Orthorhombic La2CuNiRu2Ge4 from first principles

La2CuNiRu2Ge4 was derived from LaNiRuGe2 (I-4m2; itself a constructed crystal) by replacing 50% of the Ni by Cu in an ordered pattern.

r2SCAN: meta-GGA DFT (our DFT code), gave the structure
HSE06: hybrid DFT (our DFT code), relaxed for itself
PBEsol: plane-wave DFT (our DFT code), relaxed for itself
SevenNet-0: machine-learned potential, relaxed for itself

Computing times, on virtual CPUs of a shared AMD EPYC server
Method | k-points | One run
r2SCAN (our DFT code) | 7×6×7 | 2.4 min on 1 CPU
PBEsol (our DFT code) | 7×6×7 | 91 s on 1 CPU
r2SCAN+rVV10 (our DFT code) | 7×6×7 | 91 s on 1 CPU
HSE06 (our DFT code) | 7×6×7 | 72 s on 12 CPUs
SevenNet-0 | n/a | under 1 s on 1 CPU
One run is the wall time to compute the 10-atom cell from scratch, at fixed geometry with those k-points, plus any analysis of its bands, orbitals and charges, which differs between methods.

The properties listed below are for a state with no moment on Ni. HSE06 tends to make a metal's bands too wide and its moments too large, so a GGA is often nearer to measurement. The density of states is a broadened average over interpolated bands, and can be 20% or more from the value at the Fermi level itself.

The crystal is orthorhombic (C222). Its primitive cell in extended XYZ format, in Å:
10
Lattice="4.1265 4.1265 0 -4.1282 4.1282 0 -2.0633 -2.0633 5.3788" pbc="T T T"
Cu -2.064 0 2.689
Ni -2.065 4.128 2.689
Ge -0.03 4.13 3.979
Ge -4.099 4.126 3.979
Ge -2.063 6.162 1.399
Ge -2.066 2.093 1.399
Ru 0 2.064 2.689
Ru -4.128 2.065 2.689
La -4.127 4.127 0
La -0.002 4.129 0

Property | r2SCAN | HSE06 | PBEsol | SevenNet-0
Formation energy (eV/atom) | −0.609 | −0.663 | −0.592 | −0.668
Volume per atom (Å³) | 18.33 | 18.16 | 17.81 | 18.67
Bulk modulus (GPa) | 112 | 116 | 119 | 106
Density of states within 0.4 eV of E_F (states/eV per atom) | 0.67 | 0.45 | 0.71 | n/a
Shear modulus (GPa) | 52 | 55 | 52 | 26
Debye temperature from elasticity (K) | 318 | 329 | 319 | 228

It has no band gap in r2SCAN. It has none in HSE06 either. PBEsol in the program GPAW has no result, as it didn't converge within the allowed steps.

At 0 K, PBEsol finds no imaginary vibration at the zone centre.